Relaxed crystal structures

Ge3Te4 (P-3m1), relaxed in r2SCAN+rVV10:
{"group": "P-3m1", "cell": {"a": 3.998, "c": 14.482}, "sites": [["Ge", "1a", 0, 0, 0], ["Ge", "2d", "1/3", "2/3", 0.7404], ["Te", "2d", "1/3", "2/3", 0.1184], ["Te", "2c", 0, 0, 0.3649]]}
